Relaxed surfaces of SrRbPd4 (F-43m)

Miller indices refer to the conventional cell with roughly a = 7.7 Å. A slab's termination, or an adsorbate's site, needn't be the most stable one. Unless it was free, the lattice is the bulk crystal's, which may come from another functional.

A (111) slab (16 Pd, 4 Rb and 4 Sr atoms), relaxed in LDA with the first 12 atoms held:
24
Lattice="5.4482 0 0 -2.7241 4.7183 0 0 0 33.1344" pbc="T T F"
Pd 2.724 1.573 12.398
Sr 0 3.146 12.951
Pd 1.365 0.788 14.618
Pd 4.083 0.788 14.618
Pd 2.724 3.142 14.618
Rb 0 3.146 16.288
Pd 0 0 16.847
Sr 2.724 1.573 17.4
Pd 0 1.57 19.067
Pd -1.365 3.933 19.067
Pd 1.365 3.933 19.067
Rb 2.724 1.573 20.736
Pd 0 3.146 8.086
Sr 0 0 8.517
Pd 2.724 0.017 10.172
Pd 1.377 2.351 10.172
Pd 4.072 2.351 10.172
Rb 0 0 11.849
Pd 0 3.146 21.278
Sr 0 0 21.885
Pd 2.724 0.002 23.485
Pd 1.364 2.358 23.485
Pd 4.084 2.358 23.485
Rb 0 0 25.493

A (111) slab (32 Pd, 8 Rb and 8 Sr atoms), relaxed in LDA with the first 26 atoms held:
48
Lattice="5.4482 0 0 0 9.4366 0 0 0 33.6938" pbc="T T F"
Pd 2.724 1.573 12.398
Pd 0 6.291 12.398
Sr 0 3.146 12.951
Sr 2.724 7.864 12.951
Pd 1.365 0.788 14.618
Pd 4.083 0.788 14.618
Pd 2.724 3.142 14.618
Pd 1.359 5.506 14.618
Pd 4.089 5.506 14.618
Pd 0 7.861 14.618
Rb 0 3.146 16.288
Rb 2.724 7.864 16.288
Pd 0 0 16.847
Pd 2.724 4.718 16.847
Sr 2.724 1.573 17.4
Sr 0 6.291 17.4
Pd 0 1.57 19.067
Pd 1.365 3.933 19.067
Pd 4.083 3.933 19.067
Pd 2.724 6.288 19.067
Pd 1.359 8.652 19.067
Pd 4.089 8.652 19.067
Rb 2.724 1.573 20.736
Rb 0 6.291 20.736
Pd 0 3.146 21.295
Pd 2.724 7.864 21.295
Pd 0 3.124 8.079
Sr 2.724 4.652 8.59
Sr 0 0.05 8.662
Pd 1.369 7.089 10.142
Pd 4.079 7.089 10.142
Pd 1.377 2.341 10.182
Pd 4.071 2.341 10.182
Pd 0 4.753 10.152
Pd 2.724 9.415 10.168
Rb 2.724 4.731 11.868
Rb 0 9.423 11.889
Sr 2.724 4.722 21.91
Sr 0 9.435 21.932
Pd 1.335 2.394 23.491
Pd 4.113 2.394 23.491
Pd 0 4.741 23.477
Pd 1.358 7.058 23.487
Pd 4.09 7.058 23.487
Pd 2.724 9.385 23.498
Pd 2.724 1.58 25.505
Rb 2.724 4.806 25.601
Rb 0 9.315 25.672

A (110) slab (20 Pd, 5 Rb and 5 Sr atoms), relaxed in LDA:
30
Lattice="5.4482 0 0 0 7.7049 0 0 0 29.5151" pbc="T T F"
Pd 0 2.776 8.149
Rb 0 6.152 8.267
Sr 2.724 3.733 9.396
Pd 1.384 0.961 9.456
Pd 4.064 0.961 9.456
Pd 0 2.934 10.73
Pd 2.724 6.716 10.652
Pd 1.362 4.831 11.986
Pd 4.087 4.831 11.986
Sr 0 7.616 11.964
Rb 2.724 1.903 12.13
Pd 0 2.888 13.404
Pd 2.724 6.699 13.394
Pd 1.349 0.935 14.758
Pd 4.099 0.935 14.758
Sr 2.724 3.862 14.758
Rb 0 5.769 14.758
Pd 0 2.888 16.112
Pd 2.724 6.699 16.121
Rb 2.724 1.903 17.385
Pd 1.362 4.831 17.529
Pd 4.087 4.831 17.529
Sr 0 7.616 17.551
Pd 0 2.934 18.785
Pd 2.724 6.716 18.863
Pd 1.384 0.961 20.059
Pd 4.064 0.961 20.059
Sr 2.724 3.733 20.119
Rb 0 6.152 21.248
Pd 0 2.776 21.366

A (100) slab (32 Pd, 8 Rb and 8 Sr atoms), relaxed in LDA:
48
Lattice="7.7049 0 0 0 7.7049 0 0 0 31.3099" pbc="T T F"
Sr 0 0 8.421
Rb 2.534 2.534 8.494
Rb 5.171 5.171 8.494
Pd 4.907 0.844 9.096
Pd 6.861 2.798 9.096
Pd 0.844 4.907 9.096
Pd 2.798 6.861 9.096
Pd 4.817 2.888 10.859
Pd 2.888 4.817 10.859
Pd 6.762 0.943 10.983
Pd 0.943 6.762 10.983
Sr 3.852 0 11.751
Sr 0 3.852 11.751
Pd 2.879 2.879 12.728
Pd 4.826 4.826 12.728
Pd 0.991 0.991 12.792
Pd 6.714 6.714 12.792
Rb 5.769 1.936 13.741
Rb 1.936 5.769 13.741
Pd 2.898 0.976 14.691
Pd 0.976 2.898 14.691
Pd 6.729 4.807 14.691
Pd 4.807 6.729 14.691
Sr 0 0 15.653
Sr 3.852 3.852 15.657
Pd 4.829 0.954 16.619
Pd 6.751 2.876 16.619
Pd 0.954 4.829 16.619
Pd 2.876 6.751 16.619
Rb 1.916 1.916 17.569
Rb 5.789 5.789 17.569
Pd 4.844 2.861 18.518
Pd 2.861 4.844 18.518
Pd 6.731 0.973 18.582
Pd 0.973 6.731 18.582
Sr 3.852 0 19.559
Sr 0 3.852 19.559
Pd 2.91 2.91 20.327
Pd 4.795 4.795 20.327
Pd 0.964 0.964 20.45
Pd 6.741 6.741 20.45
Pd 3.009 1.054 22.214
Pd 1.054 3.009 22.214
Pd 6.651 4.696 22.214
Pd 4.696 6.651 22.214
Rb 6.386 1.318 22.816
Rb 1.318 6.386 22.816
Sr 3.852 3.852 22.889

A (311) slab (20 Pd, 5 Rb and 5 Sr atoms), relaxed in LDA with the first 11 atoms held:
30
Lattice="5.4482 0 0 -2.7241 9.0348 0 0 0 26.645" pbc="T T F"
Pd 2.724 5.746 11.726
Sr 2.724 0.821 12.596
Pd 1.365 3.697 12.885
Pd 4.083 3.697 12.885
Pd 2.724 8.215 12.89
Rb 0 6.571 13.177
Pd 0 1.639 14.049
Sr 2.724 5.749 14.919
Pd 0 4.108 15.213
Pd -1.365 8.625 15.208
Pd 1.365 8.625 15.208
Rb 2.723 5.498 7.506
Sr 0 0.138 8.071
Pd 0 7.459 8.309
Pd 1.343 2.82 8.388
Pd 4.105 2.819 8.388
Pd 2.724 0.805 9.459
Sr 0 4.965 10.226
Pd -1.384 7.774 10.549
Pd 1.384 7.775 10.549
Pd 2.724 3.315 10.604
Rb 0 1.651 10.954
Rb 2.724 2.46 15.407
Pd 0 6.596 16.438
Sr 0 1.699 17.273
Pd 2.725 0.065 17.422
Pd -1.358 4.507 17.432
Pd 1.358 4.506 17.432
Pd 2.725 2.495 18.464
Rb 2.725 7.154 18.624
